Relaxed structures: amorphous SiO2/HfO2 with an oxide layer of 75% Na and 25% B

Each slab has the added oxide between SiO2 below and HfO2 above. Learned potentials melted, quenched and relaxed it. DFT then relaxed only its middle, for up to 12 steps.

A slab (B2Hf24Na6O102Si24), relaxed in r2SCAN:
158
Lattice="10.5 0 0 0 10.5 0 0 0 28" pbc="T T F"
O 8.751 1.072 5.121
O 0.899 1.515 5.238
O 9.747 3.645 5.329
O 7.981 8.925 5.399
O 6.188 0.344 5.599
O 9.071 6.394 5.605
O 3.649 1.097 5.653
Si 9.928 2.061 5.709
Si 7.746 10.481 5.838
O 7.373 4.471 5.978
Si 8.949 4.845 6.11
Si 2.13 1.106 6.236
Si 8.864 7.868 6.28
O 10.311 8.581 6.359
Si 5.07 1.144 6.451
O 5.533 2.681 6.618
O 1.906 10.106 6.813
Si 6.373 3.944 7.128
O 9.815 1.931 7.338
O 8.029 0.079 7.444
O 2.064 2.247 7.37
O 5.334 5.141 7.469
Si 0.784 9.171 7.496
O 9.45 4.824 7.667
O 8.181 7.773 7.765
O 4.922 0.519 7.951
O 1.421 7.861 8.182
Si 9.256 0.728 8.277
O 7.304 3.575 8.422
O 10.433 10.126 8.508
O 3.167 4.187 8.618
Si 4.35 5.271 8.738
Si 2.384 2.801 8.833
O 3.718 6.763 8.817
Si 8.502 4.596 8.992
Si 8.035 7.53 9.342
Si 2.115 7.092 9.404
Si 4.693 1.014 9.48
O 7.745 5.95 9.502
O 3.127 1.512 9.587
O 8.833 1.228 9.716
O 1.065 3.072 9.666
O 1.323 5.748 9.832
O 5.508 2.301 9.923
O 6.815 8.326 10.045
O 5.144 4.912 10.099
O 9.454 7.885 10.054
O 9.528 4.387 10.255
Si 0.666 4.393 10.524
O 5.029 10.255 10.462
O 1.628 8.209 10.605
Si 5.402 3.558 10.993
Si 0.046 8.456 11.127
Si 6.278 9.418 11.142
Na 2.242 0.033 11.155
Si 8.944 0.608 11.207
O 10.237 10.078 11.325
O 6.959 3.633 11.481
O 7.567 10.328 11.488
O 4.218 3.399 12.048
O 1.163 4.237 12.018
Na 8.689 5.916 12.087
O 9.067 1.886 12.169
O 10.314 7.656 12.475
O 5.798 8.764 12.519
Si 7.913 3.009 12.674
O 2.128 1.289 12.9
Hf 2.557 3.423 13.348
O 8.57 4.204 13.446
O 6.887 2.11 13.572
B 9.632 7.911 13.746
O 3.919 9.987 13.842
Si 4.969 8.74 13.945
O 4.347 7.243 13.975
O 8.666 7.076 14.07
Si 2.855 0.675 14.231
Na 10.385 1.214 14.159
O 3.076 5.045 14.41
O 10.086 8.995 14.452
Na 7.129 5.484 14.722
O 3.457 2.111 14.797
O 1.097 3.187 14.808
B 7.218 2.378 14.89
Na 10.142 5.056 14.951
Si 3.259 6.531 14.989
O 1.997 7.501 14.985
O 1.787 0.174 15.347
O 8.481 2.021 15.316
O 5.849 8.795 15.296
O 6.342 3.081 15.66
Na 8.106 9.395 15.653
Hf 0.826 8.72 16.105
Hf 1.919 2.506 16.453
O 3.877 6.539 16.565
O 6.773 6.067 16.802
O 0.144 6.952 16.859
O 6.968 0.956 17.08
Hf 5.727 7.741 17.091
O 9.843 9.656 17.11
O 3.651 1.543 17.213
O 0.223 1.699 17.218
Hf 8.777 2.368 17.278
O 9.642 4.183 17.273
Hf 5.51 2.439 17.389
O 2.147 4.205 17.497
O 7.363 8.606 17.767
O 1.867 9.461 17.865
O 4.955 9.303 18.203
O 7.293 3.299 18.275
O 4.942 4.127 18.267
Hf 10.479 5.685 18.284
Hf 3.443 5.478 18.378
Hf 0.189 0.131 18.552
Hf 3.433 0.074 18.579
Hf 6.932 5.231 18.563
Hf 6.874 10.27 18.625
O 8.78 0.998 18.988
O 5.282 6.579 18.966
O 5.304 1.187 19.105
O 8.703 6.223 19.064
O 1.788 6.395 19.086
O 1.825 1.23 19.153
O 0.015 5.231 20.712
O 3.507 5.223 20.709
O 7.008 5.225 20.707
O 0.008 10.48 20.707
O 3.509 10.475 20.704
O 7.013 10.474 20.705
O 0.011 2.508 20.898
O 3.51 2.501 20.901
O 7.012 2.501 20.901
O 3.51 7.75 20.903
O 0.012 7.756 20.9
O 7.012 7.751 20.901
Hf 1.758 1.39 21.187
Hf 5.26 1.388 21.188
Hf 8.762 1.388 21.19
Hf 1.76 6.638 21.195
Hf 5.26 6.637 21.192
Hf 8.762 6.639 21.191
Hf 0.011 3.974 22.293
Hf 3.51 3.972 22.292
Hf 7.011 3.972 22.29
Hf 0.011 9.226 22.291
Hf 3.511 9.224 22.289
Hf 7.012 9.223 22.29
O 1.759 0.018 22.659
O 5.26 0.016 22.661
O 8.759 0.017 22.665
O 1.759 2.824 22.716
O 5.261 2.824 22.715
O 8.762 2.825 22.718
O 1.761 5.267 22.671
O 5.259 5.265 22.665
O 8.758 5.266 22.662
O 1.761 8.078 22.719
O 5.261 8.075 22.715
O 8.762 8.075 22.718

A slab (B2Hf24Na6O102Si24), relaxed in r2SCAN:
158
Lattice="10.5 0 0 0 10.5 0 0 0 29" pbc="T T F"
O 8.5 3.417 5.304
O 6.526 1.433 5.822
Si 7.221 2.867 6.223
O 3.839 0.305 6.392
O 5.876 3.805 6.436
Si 9.366 3.855 6.693
Si 5.399 0.698 6.788
O 9.153 5.465 6.845
O 0.466 3.497 6.913
O 6.089 9.77 7.056
O 1.533 9.385 7.243
Si 2.679 0.043 7.539
O 3.312 3.668 7.536
O 8.234 2.994 7.575
O 7.688 7.738 7.634
Si 4.943 3.433 7.747
O 1.906 1.447 7.771
Si 1.785 3.06 7.838
O 5.182 1.82 7.979
Si 8.811 6.591 7.966
O 10.291 7.312 8.159
Si 6.584 8.789 8.223
Si 1.046 8.331 8.422
O 5.242 8.067 8.846
O 5.672 4.279 8.926
O 2.461 7.602 8.865
O 3.459 9.999 8.885
O 8.081 5.749 9.164
O 1.367 3.552 9.335
O 7.314 9.8 9.272
Si 3.756 8.474 9.417
O 0.505 9.265 9.636
Si 6.983 4.711 9.812
O 7.924 3.506 10.319
O 1.554 1.224 10.357
Si 1.878 2.791 10.682
O 9.255 1.526 10.75
Si 7.498 9.64 10.87
O 3.808 8.492 11.033
O 3.365 3.209 11.093
O 6.325 5.522 11.084
O 8.895 8.907 11.166
Si 10.492 9.043 11.194
Si 0.209 1.287 11.325
Si 7.664 2.15 11.271
O 5.936 2.553 11.271
O 7.207 0.558 11.516
O 6.419 8.597 11.485
O 0.774 2.756 11.944
O 0.59 7.787 11.99
Si 4.632 2.897 12.068
O 0.362 10.364 12.119
Na 9.649 4.368 12.18
Si 4.979 8.45 12.152
Si 5.771 5.613 12.581
O 8.076 2.735 12.763
O 4.907 6.972 12.841
O 1.064 5.361 12.9
O 4.836 4.301 12.966
O 4.123 1.746 13.117
Si 0.507 6.766 13.277
O 4.723 9.615 13.27
O 6.972 5.604 13.665
O 9.415 6.58 13.734
Si 4.949 0.606 13.976
O 6.457 1.119 14.039
Si 7.86 1.977 14.201
Na 2.572 4.508 14.233
Na 2.077 9.84 14.229
O 9.269 1.122 14.335
Si 8.015 6.528 14.531
O 1.381 7.529 14.486
O 7.301 8.007 14.644
O 9.284 9.291 14.686
B 9.853 0.031 14.925
B 7.987 9.146 15.088
O 4.177 0.394 15.376
O 7.825 2.975 15.399
Na 6.084 4.152 15.466
O 0.502 0.139 15.64
Na 10.007 2.973 15.857
Si 1.711 6.734 15.92
Na 5.264 8.376 15.862
O 7.358 10.023 15.878
O 0.783 5.372 15.967
O 7.97 5.932 16.021
O 3.266 6.179 16.026
O 1.282 7.568 17.274
Hf 4.03 0.67 17.433
O 2.171 1.61 17.43
O 5.872 1.814 17.39
O 9.34 1.457 17.553
Hf 0.605 0.14 17.732
Hf 7.533 0.397 17.744
O 2.364 4.098 17.683
O 9.439 4.12 17.728
O 5.825 4.643 17.711
O 9.28 9.491 17.67
O 2.562 9.743 17.67
O 5.624 9.8 17.771
Hf 0.643 5.365 18.043
Hf 3.866 5.433 17.997
Hf 7.826 5.436 17.964
O 4.386 7.366 18.236
O 9.598 6.464 18.689
O 7.249 7.221 18.681
Hf 2.409 8.243 19.042
Hf 5.826 2.947 19.116
O 2.24 6.218 19.072
O 4.087 1.739 19.211
Hf 2.269 2.721 19.176
Hf 9.334 2.716 19.194
Hf 9.14 8.304 19.203
Hf 5.728 8.48 19.243
O 0.568 1.508 19.387
O 7.51 1.728 19.352
O 0.574 9.198 19.521
O 7.604 4.214 19.644
O 7.534 9.577 19.644
O 0.576 4.06 19.682
O 4.116 4.237 19.68
O 3.972 9.348 19.817
O 2.299 2.967 21.348
O 9.302 2.974 21.346
O 2.301 8.218 21.339
O 5.8 8.222 21.343
O 9.3 8.224 21.347
O 5.796 2.97 21.351
O 2.302 0.245 21.542
O 5.802 0.25 21.536
O 9.302 0.25 21.534
O 2.3 5.492 21.535
O 5.802 5.497 21.538
O 9.299 5.501 21.545
Hf 0.547 4.382 21.83
Hf 4.05 4.378 21.829
Hf 7.551 4.384 21.832
Hf 0.551 9.632 21.826
Hf 4.052 9.632 21.826
Hf 7.552 9.633 21.826
Hf 2.301 1.716 22.932
Hf 5.802 1.715 22.932
Hf 9.302 1.717 22.928
Hf 2.302 6.966 22.923
Hf 5.801 6.968 22.927
Hf 9.301 6.971 22.932
O 0.547 3.009 23.304
O 4.046 3.011 23.308
O 7.553 3.009 23.302
O 4.051 5.819 23.349
O 0.553 8.261 23.298
O 4.05 8.261 23.297
O 7.55 8.263 23.3
O 0.549 0.567 23.355
O 4.054 0.569 23.353
O 7.552 0.568 23.354
O 0.553 5.82 23.356
O 7.549 5.821 23.36

A slab (B2Hf24Na6O102Si24), relaxed in r2SCAN:
158
Lattice="10.5 0 0 0 10.5 0 0 0 28" pbc="T T F"
O 8.848 3.365 5.14
O 1.021 2.878 5.16
O 9.662 0.844 5.291
O 3.728 3.622 5.326
O 1.872 5.429 5.347
O 8.934 8.699 5.287
O 8.555 5.945 5.37
O 5.6 1.878 5.628
O 6.349 4.383 5.622
Si 10.038 2.383 5.68
Si 2.183 3.877 5.755
Si 7.954 4.515 5.886
O 3.03 7.819 5.974
Si 8.817 10.15 6.022
Si 5.149 3.364 6.074
Si 9.135 7.288 6.089
O 4.617 9.996 6.143
O 7.244 10.468 6.139
Si 1.817 6.752 6.302
O 0.26 7.228 6.267
Si 5.798 0.552 6.519
Si 4.233 8.568 6.809
O 5.679 7.827 7.004
O 10.024 2.492 7.308
O 2.139 3.711 7.376
O 8.223 7.359 7.448
O 8.171 4.303 7.502
O 9.385 9.998 7.523
O 4.959 3.397 7.701
O 2.187 6.271 7.813
O 5.723 0.973 8.101
Si 9.48 3.697 8.25
Si 6.803 7.678 8.173
O 3.749 8.803 8.323
O 1.15 9.013 8.321
O 0.044 4.913 8.352
Si 1.66 4.864 8.409
Si 10.202 9.527 8.805
Si 5.393 2.369 8.873
O 6.393 6.369 9.061
Si 2.474 8.861 9.277
O 7.043 8.875 9.271
O 6.603 3.092 9.631
O 9.554 8.282 9.712
O 9.99 0.291 9.807
O 9.49 3.205 9.793
O 2.239 4.564 9.868
O 4.233 2.06 9.974
O 2.385 7.514 10.194
O 2.611 10.053 10.339
Si 8.108 8.528 10.47
Si 6.285 6.226 10.671
Si 9.029 0.676 11.089
O 7.665 1.506 11.065
O 4.857 6.848 11.119
O 7.526 7.215 11.248
Si 6.956 3.106 11.256
Si 9.789 3.197 11.4
O 6.44 4.815 11.359
Si 2.116 4.442 11.468
Si 3.329 7.169 11.47
Si 4.182 2.136 11.595
O 8.488 9.672 11.568
O 10.059 1.674 11.904
O 0.543 4.152 11.858
O 3.046 3.246 11.994
Si 2.677 10.015 11.993
O 8.386 3.684 12.055
O 2.592 5.861 12.134
O 5.643 2.568 12.164
Na 0 8.414 12.166
O 3.762 0.731 12.325
O 3.378 8.512 12.391
O 1.272 10.097 12.648
Na 8.069 5.664 13.188
O 9.893 7.549 14.076
Na 1.141 0.718 14.615
Na 4.001 7.711 14.738
Na 4.529 1.565 14.8
Na 1.271 4.349 14.91
B 8.744 7.806 14.904
O 7.873 6.746 15.077
O 2.291 9.265 15.249
O 2.453 2.419 15.279
O 2.124 6.419 15.374
O 8.657 9.084 15.413
Hf 0.871 7.851 15.498
O 9.872 7.13 16.749
O 4.047 0.872 16.932
O 6.894 0.969 16.906
O 6.775 4.301 16.887
O 9.29 4.288 16.864
O 4.005 4.43 17.029
O 4.178 7.872 16.987
O 9.501 1.09 17.135
O 1.545 4.435 17.117
Hf 7.942 6.024 17.1
Hf 2.728 2.749 17.158
O 7.103 7.943 17.238
Hf 2.933 9.651 17.18
Hf 8.022 9.77 17.286
O 1.214 0.189 17.364
Hf 7.985 2.683 17.445
Hf 2.697 6.093 17.49
O 1.619 8.053 17.51
B 0.297 1.175 17.606
O 0.859 2.345 18.103
Hf 0.012 4.308 18.513
Hf 5.365 4.377 18.538
Hf 5.346 0.921 18.564
O 6.492 6.066 18.647
Hf 10.465 7.631 18.641
Hf 5.5 7.887 18.566
O 6.469 9.74 18.748
O 6.442 2.63 18.802
O 9.257 9.289 18.789
O 1.237 6.016 18.927
O 9.139 6.048 18.93
O 3.895 2.59 18.962
O 4.006 6.136 19.029
O 3.908 9.631 18.989
O 9.034 2.924 19.061
O 5.1 0.858 20.681
O 10.347 0.855 20.662
O 10.348 4.35 20.666
O 5.098 4.356 20.681
O 5.101 7.852 20.68
O 10.348 7.855 20.664
O 2.572 0.854 20.869
O 7.819 0.851 20.865
O 2.574 4.35 20.871
O 7.819 4.353 20.859
O 2.575 7.855 20.87
O 7.82 7.851 20.856
Hf 8.937 2.602 21.144
Hf 8.938 6.102 21.143
Hf 8.936 9.601 21.143
Hf 3.69 2.602 21.167
Hf 3.691 6.103 21.164
Hf 3.688 9.605 21.163
Hf 6.355 0.85 22.263
Hf 1.095 0.852 22.252
Hf 1.1 4.349 22.254
Hf 6.355 4.351 22.26
Hf 6.357 7.849 22.259
Hf 1.099 7.853 22.251
O 5.061 2.606 22.64
O 10.305 2.601 22.619
O 5.059 6.103 22.64
O 10.306 6.103 22.618
O 5.059 9.605 22.635
O 10.303 9.607 22.617
O 2.247 2.599 22.688
O 7.503 2.603 22.677
O 2.246 6.102 22.68
O 7.504 6.102 22.674
O 2.245 9.602 22.684
O 7.503 9.596 22.677

A slab (B2Hf24Na6O102Si24), relaxed in r2SCAN:
158
Lattice="10.5 0 0 0 10.5 0 0 0 29" pbc="T T F"
O 0.058 4.29 5.477
O 0.013 8.662 5.469
O 8.322 10.027 5.548
O 9.067 2.102 5.586
O 1.52 6.485 5.72
O 8.272 7.332 5.743
O 2.605 4.09 5.842
O 2.578 8.879 5.809
O 6.614 1.457 5.867
O 8.034 4.657 5.939
Si 9.26 3.594 6.146
Si 9.034 8.709 6.119
Si 8.101 0.973 6.222
Si 1.323 4.971 6.217
Si 1.286 8.006 6.197
O 4.821 10.1 6.232
O 4.25 2.17 6.326
O 4.728 7.453 6.363
Si 5.319 1.043 6.722
O 4.949 4.838 6.665
Si 8.076 6.075 6.746
Si 3.943 8.838 6.659
Si 3.852 3.66 6.755
Si 5.199 6.271 7.369
O 6.773 6.34 7.63
O 9.126 8.83 7.743
O 8.233 0.871 7.845
O 9.481 3.463 7.763
O 1.112 4.947 7.845
O 9.29 6.03 7.828
O 1.049 8.034 7.81
O 3.565 8.89 8.238
O 5.707 0.946 8.313
O 3.523 3.583 8.315
Si 10.117 4.784 8.467
Si 10.39 8.672 8.746
O 4.507 6.543 8.817
Si 7.152 0.854 9.064
O 1.491 1.993 9.091
O 0.286 10.108 9.412
Si 4.041 7.939 9.466
Si 2.755 2.933 9.573
O 7.367 2.264 9.897
O 9.944 4.923 10.026
O 10.107 7.677 9.999
Si 0.658 1.034 10.108
O 7.567 10.195 10.12
O 5.343 8.611 10.164
O 3.718 1.966 10.444
O 9.862 1.848 10.632
O 2.145 4.06 10.567
O 2.942 7.653 10.651
Si 9.987 6.327 10.865
Si 8.402 2.342 11.153
O 1.619 0.705 11.401
Si 3.22 1.086 11.745
O 0.846 6.118 11.703
Si 5.146 9.062 11.71
O 3.965 10.14 11.692
O 8.68 6.31 11.805
Si 7.881 10.161 11.753
O 8.358 3.723 11.959
Si 1.825 4.814 11.954
O 7.869 1.246 12.23
Si 3.233 7.195 12.23
Na 0.714 9.113 12.195
O 3.196 5.579 12.424
O 9.062 9.363 12.373
O 6.456 9.653 12.418
O 4.73 7.738 12.54
Si 8.446 5.073 12.849
O 3.531 1.76 13.117
O 1.139 3.876 13.062
O 2.244 7.845 13.331
Na 5.721 1.486 13.603
O 7.108 5.292 13.72
O 9.663 5.073 13.901
B 0.426 4.38 14.258
Na 7.485 9.135 14.418
Na 2.2 2.306 14.697
O 1.304 5.35 14.983
B 7.082 5.58 15.09
O 0.17 3.366 15.243
Hf 2.336 7.056 15.225
O 6.915 0.708 15.296
Na 8.531 2.557 15.409
O 7.089 6.894 15.5
Na 9.518 6.723 15.605
O 4.211 7.442 15.63
O 7.167 4.543 15.977
O 0.874 8.001 16.087
O 2.511 2.996 16.866
Hf 0.977 4.248 16.927
Hf 5.647 7.455 16.949
Hf 6.458 0.697 17.141
O 5.077 2.264 17.248
O 5.432 9.442 17.233
O 2.399 6.049 17.288
O 5.138 5.53 17.443
O 10.195 5.795 17.578
O 7.687 2.374 17.652
Hf 6.283 3.84 17.715
O 8.321 10.478 17.775
O 10.326 3.064 18.011
O 2.543 9.078 17.992
Hf 1.297 7.616 18.062
O 7.795 7.492 18.206
Hf 3.403 2.542 18.542
Hf 9.273 1.662 18.815
O 4.672 7.554 18.84
Hf 3.719 5.718 18.979
Hf 8.823 5.943 19.019
Hf 8.853 9.1 19.066
Hf 4.142 9.529 19.095
O 5.638 0.48 19.329
O 4.843 3.863 19.324
O 2.644 1.034 19.422
O 2.222 4.11 19.372
O 7.341 4.513 19.389
O 10.203 7.659 19.405
O 10.324 10.485 19.372
O 2.15 6.831 19.798
O 7.999 1.66 20.425
O 10.488 2.225 20.622
O 10.145 5.355 20.671
O 2.909 9.529 20.728
O 7.975 6.516 20.822
O 4.558 5.73 20.938
O 8.147 9.346 20.878
O 5.463 9.104 21.02
Hf 1.351 0.553 21.219
Hf 1.066 3.899 21.184
Hf 6.05 4.211 21.205
Hf 6.492 0.45 21.287
O 5.355 2.289 21.36
Hf 0.958 7.16 21.441
O 0.5 9.129 21.556
O 2.378 2.449 21.711
Hf 6.629 7.633 21.967
Hf 9.049 2.135 22.13
O 1.994 5.355 22.19
O 7.683 3.63 22.251
Hf 8.838 5.443 22.347
Hf 3.837 9.27 22.422
O 2.541 7.683 22.648
Hf 9.222 9.413 22.588
O 10.37 0.685 22.74
O 6.56 5.706 22.653
O 7.872 0.591 22.795
Hf 3.964 2.04 22.793
O 10.146 3.823 22.772
Hf 3.848 5.943 22.753
O 9.921 7.103 22.833
O 5.156 0.35 22.913
O 2.643 0.332 22.952
O 4.926 7.656 23.186
O 4.295 3.99 23.267
O 7.688 8.391 23.36

A slab (B2Hf24Na6O102Si24), relaxed in r2SCAN:
158
Lattice="10.5 0 0 0 10.5 0 0 0 28" pbc="T T F"
O 4.976 3.59 5.146
O 7.311 4.863 5.197
O 5.118 6.359 5.206
O 5.819 0.955 5.347
O 6.064 8.851 5.258
O 8.28 0.032 5.478
O 0.345 1.408 5.524
O 8.697 2.614 5.452
O 3.318 1.573 5.624
Si 5.746 4.946 5.662
Si 4.845 2.131 5.898
Si 5.002 7.804 5.936
O 3.46 8.271 5.861
Si 6.719 10.214 5.883
Si 9.296 1.217 6.028
Si 8.514 4.124 6.009
O 9.864 5.05 5.955
Si 1.825 1.175 6.202
O 1.703 10.051 6.207
O 1.164 7.209 6.413
Si 2.095 8.552 6.688
Si 0.31 5.913 6.987
O 5.679 4.941 7.295
O 5.481 2.404 7.408
O 1.847 2.175 7.49
O 7.958 3.794 7.506
O 5.318 7.782 7.536
O 6.62 9.999 7.52
O 9.252 0.925 7.657
O 1.253 4.799 7.719
Si 6.4 3.652 7.979
O 9.771 6.56 8.012
O 2.117 8.838 8.286
Si 1.799 3.466 8.468
Si 5.643 9.071 8.469
O 8.858 8.914 8.686
O 4.357 10.012 8.787
Si 8.86 0.052 8.961
Si 9.371 7.506 9.241
O 3.133 4.007 9.278
Na 2.111 6.731 9.292
Si 2.943 9.641 9.507
O 0.826 2.783 9.644
O 6.536 3.726 9.554
O 7.562 0.642 9.704
O 10.144 0.306 9.883
O 6.224 8.558 9.883
O 2.203 0.507 9.977
O 8.303 6.602 10.024
O 0.15 7.737 10.227
Si 0.809 1.299 10.35
O 2.967 8.526 10.646
O 5.018 1.15 10.748
Si 3.501 4.407 10.897
O 3.488 6.064 10.863
Si 6.539 0.942 10.963
Si 6.555 3.737 11.162
O 5.017 4.097 11.526
Si 6.234 8.642 11.52
Si 8.166 6.352 11.618
O 7.123 2.317 11.715
O 7.537 4.879 11.816
O 2.488 3.746 11.879
Si 3.345 7.359 11.912
Si 0.192 7.809 11.879
O 0.612 1.299 11.968
O 6.789 10.112 11.953
Na 3.34 1.538 12.117
O 4.813 8.227 12.137
O 7.228 7.532 12.152
O 9.643 6.588 12.311
O 1.656 7.35 12.339
O 10.192 9.256 12.392
Si 0.147 0.184 13.104
Na 1.375 5.151 13.204
O 3.691 6.674 13.453
Na 4.345 4.371 13.929
O 4.226 9.956 13.94
O 1.454 10.342 13.941
Na 6.16 0.528 14.002
O 9.446 0.786 14.046
O 3.57 2.117 14.379
Hf 4.481 8.108 14.628
B 2.496 2.859 14.888
O 2.318 4.157 14.914
O 6.451 8.673 14.92
Hf 2.955 0.265 15.156
O 7.014 2.32 15.289
O 1.569 1.956 15.491
O 2.699 8.631 15.633
Hf 8.751 1.483 15.764
B 6.497 2.788 16.52
O 5.035 7.376 16.579
O 4.94 10.296 16.633
O 9.89 2.92 16.693
O 5.264 3.303 16.651
Na 1.287 5.027 16.704
Hf 6.453 8.935 16.839
O 7.827 0.116 16.906
O 0.235 7.094 16.874
O 10.414 10.406 16.871
Hf 1.362 8.71 17.13
O 2.401 0.205 17.324
Hf 1.039 1.752 17.412
O 7.405 2.676 17.572
O 3.157 5.339 17.765
O 8.185 5.36 17.806
O 8.087 8.371 18.062
O 2.355 2.856 18.192
Hf 4.204 3.62 18.347
Hf 9.42 6.778 18.348
Hf 8.945 3.659 18.422
Hf 4.208 6.826 18.35
O 2.818 8.392 18.423
Hf 9.142 10.126 18.437
Hf 4.083 10.345 18.441
O 4.918 1.63 18.922
O 10.097 1.605 18.911
O 10.448 5.06 18.928
O 0.027 8.724 18.919
O 5.39 8.787 18.85
O 5.35 5.207 18.997
O 3.999 3.412 20.562
O 9.25 3.408 20.561
O 4.001 6.905 20.557
O 9.249 6.91 20.557
O 3.999 10.421 20.554
O 9.247 10.42 20.553
O 1.274 3.41 20.761
O 6.525 3.407 20.751
O 1.271 6.907 20.754
O 6.523 6.903 20.758
O 1.272 10.411 20.751
O 6.521 10.406 20.754
Hf 0.156 1.66 21.046
Hf 5.406 1.657 21.043
Hf 0.158 5.156 21.049
Hf 5.406 5.153 21.048
Hf 0.159 8.66 21.041
Hf 5.412 8.655 21.044
Hf 2.743 3.408 22.148
Hf 7.989 3.404 22.144
Hf 2.744 6.907 22.14
Hf 7.994 6.904 22.142
Hf 2.743 10.412 22.138
Hf 7.994 10.409 22.14
O 4.032 1.66 22.516
O 9.281 1.656 22.518
O 4.034 5.159 22.52
O 9.281 5.159 22.517
O 4.036 8.661 22.51
O 9.286 8.661 22.51
O 1.59 1.657 22.572
O 6.839 1.657 22.569
O 1.593 5.161 22.575
O 6.842 5.152 22.573
O 1.597 8.659 22.563
O 6.847 8.655 22.569

A slab (B2Hf24Na6O102Si24), relaxed in r2SCAN:
158
Lattice="10.5 0 0 0 10.5 0 0 0 29" pbc="T T F"
O 4.485 0.013 5.272
O 4.401 7.62 5.335
O 4.502 2.638 5.819
O 2.312 8.982 5.912
Si 3.951 9.093 5.871
O 3.802 5.15 6.014
Si 5.057 1.201 6.269
O 6.688 1.162 6.434
O 2.048 3.235 6.647
Si 4.222 6.594 6.616
Si 3.596 3.694 6.663
O 0.42 6.954 7.049
Si 1.615 8.083 7.122
O 8.996 0.065 7.321
O 10.227 4.294 7.272
O 4.698 9.013 7.335
O 5.656 6.439 7.358
O 8.428 6.353 7.548
O 2.917 7.122 7.53
Si 0.862 3.185 7.747
Si 7.608 0.792 7.75
O 4.47 0.941 7.787
Si 9.959 5.845 7.788
O 0.477 1.61 7.93
O 0.916 9.347 7.923
Si 10.395 0.1 8.184
O 4.059 3.789 8.21
Si 6.963 6.134 8.25
O 6.933 4.547 8.541
Si 5.059 10.08 8.483
O 8.03 2.126 8.622
O 6.671 10.283 8.649
O 1.39 3.783 9.174
O 9.97 6.23 9.407
Si 7.274 3.28 9.498
O 7.243 6.928 9.643
Si 4.495 3.376 9.708
O 10.2 0.107 9.78
O 5.857 2.5 9.805
O 4.405 9.63 9.854
Si 8.76 6.979 10.277
O 3.27 2.639 10.438
O 4.834 4.676 10.601
O 9.047 8.514 10.625
Si 1.915 3.522 10.674
O 8.014 3.782 10.847
O 4.168 7.058 10.773
Na 6.286 0.281 11.093
O 2.285 5.066 11.126
Si 9.67 9.929 11.138
Si 4.119 8.641 11.169
Si 3.817 5.625 11.436
O 2.545 8.761 11.57
O 8.589 0.477 11.72
O 8.844 6.175 11.666
O 1.032 2.791 11.804
Na 0.794 6.794 12.061
Si 8.1 4.786 12.176
O 0.301 9.548 12.232
O 2.531 0.749 12.281
O 5.162 9.075 12.254
Si 1.885 9.807 12.646
O 6.547 1.551 12.982
O 6.802 5.146 12.975
O 3.896 5.561 13.031
Si 1.758 2.03 13.129
Si 7.963 0.888 13.231
O 9.23 4.311 13.258
Na 5.638 7.107 13.384
Na 4.598 0.509 13.467
O 3.089 2.872 13.558
Na 5.546 3.477 13.768
O 7.952 9.912 13.909
O 0.904 0.931 14.007
O 8.988 1.876 14.043
O 1.375 6.317 14.158
O 2.283 9.318 14.151
O 0.835 3.332 14.42
Si 9.689 3.274 14.416
Hf 2.691 4.666 14.484
Na 8.262 5.815 14.874
O 5.186 9.692 15.174
O 4.427 6.955 15.543
O 4.207 4.328 15.629
O 6.764 7.313 15.582
Hf 7.078 9.372 15.578
Hf 0.834 10.231 15.574
Si 0.919 6.65 15.688
O 9.297 3.806 15.937
O 9.852 6.836 16.009
Hf 3.634 8.748 15.97
O 7.213 0.963 16.11
B 5.643 6.698 16.136
O 1.617 8.034 16.226
O 9.518 9.55 16.172
O 1.481 5.218 16.335
O 6.451 3.175 16.555
O 2.546 10.42 16.636
O 0.229 1.397 16.683
B 6.267 1.796 16.66
O 2.607 2.922 17.08
Hf 0.667 3.464 17.114
O 5.1 1.357 17.291
O 5.747 5.917 17.276
Hf 8.924 0.606 17.564
Hf 4.583 4.02 17.555
O 7.487 9.332 17.607
O 4.643 8.698 17.717
Hf 9.38 7.772 17.817
Hf 7.851 4.007 17.921
Hf 2.955 1.21 18.096
O 8.552 5.772 18.236
O 9.424 2.786 18.445
O 7.393 1.214 18.689
O 3.699 5.404 18.777
O 0.381 7.075 18.777
O 9.91 9.868 18.754
Hf 5.932 10.312 18.842
O 6.227 3.819 19.043
O 1.052 4.03 19.042
Hf 4.859 7.138 19.106
O 3.849 2.845 19.302
O 1.429 1.236 19.378
O 3.903 0.241 19.598
O 6.182 8.631 19.817
O 8.848 7.877 19.872
O 3.413 7.823 20.175
Hf 0.038 2.671 20.307
Hf 2.696 4.434 20.296
Hf 10.175 6.257 20.536
Hf 5.384 2.712 20.717
O 5.959 6.353 20.669
Hf 9.991 9.552 20.738
O 6.199 0.562 20.805
O 1.654 5.933 20.95
Hf 2.558 0.842 21.185
O 9.748 4.266 21.231
O 9.706 1.098 21.328
Hf 7.42 7.885 21.266
O 1.805 2.77 21.357
O 7.227 2.973 21.523
O 4.439 4.394 21.459
O 1.272 9.897 21.488
O 0.186 7.808 21.736
Hf 2.277 7.965 21.74
O 8.362 9.564 21.884
O 4.274 1.584 22.009
O 8.483 6.307 21.973
Hf 7.996 1.222 22.443
O 3.394 9.698 22.441
Hf 5.314 10.149 22.422
Hf 5.081 6.107 22.482
O 5.879 8.177 22.593
Hf 8.12 4.349 22.657
O 3.327 6.838 22.984
O 6.466 5.108 23.456
O 6.553 0.53 23.613
O 8.718 2.694 23.562
